Ca2Cu3As (R-3m)

Ca2Cu3As was built from Mg2Ni3As (R-3m; itself a constructed crystal) by replacing Mg by Ca, then replacing Ni by Cu.

How was it computed?
We optimised the atoms and lattice with plane-wave r2SCAN in VASP, keeping the symmetry. For comparison we relaxed it with PBEsol (Quantum ESPRESSO) and the machine-learned potential PET-OMat-S.

Computing times, on virtual CPUs of a shared Intel Xeon server
Method | k-points | One run
r2SCAN (VASP) | 9×9×9 | not given
PBEsol (Quantum ESPRESSO) | 9×9×9 | 2.6 min on 8 CPUs
TM (VASP) | 9×9×9 | not given
PET-OMat-S | n/a | under 1 s on 1 CPU
One run is the wall time to compute the 6-atom cell from scratch, at fixed geometry with those k-points, plus any analysis of its bands, orbitals and charges, which differs between methods.

The density of states is a broadened average over interpolated bands, and can be 20% or more from the value at the Fermi level itself.

What does the calculation predict?
Method | Formation energy (eV/atom) | Volume per atom (Å³) | Bulk modulus (GPa) | Density of states at E_F (states/eV per atom)
r2SCAN | −0.304 | 17.82 | n/a | 0.53
PBEsol | −0.300 | 17.08 | n/a | 0.50
PET-OMat-S | −0.306 | 18.08 | 60 | n/a

It has no band gap in r2SCAN.

What is known of its stability?
At 0 K, PET-OMat-S finds no imaginary vibration in a supercell of 48 atoms.

Where are the atoms?
Trigonal, R-3m (No. 166, hexagonal axes), with a = 5.164 Å, c = 13.889 Å
Ca 6c (0, 0, 0.3776)
Cu 9d (0, 1/2, 1/2)
As 3a (0, 0, 0)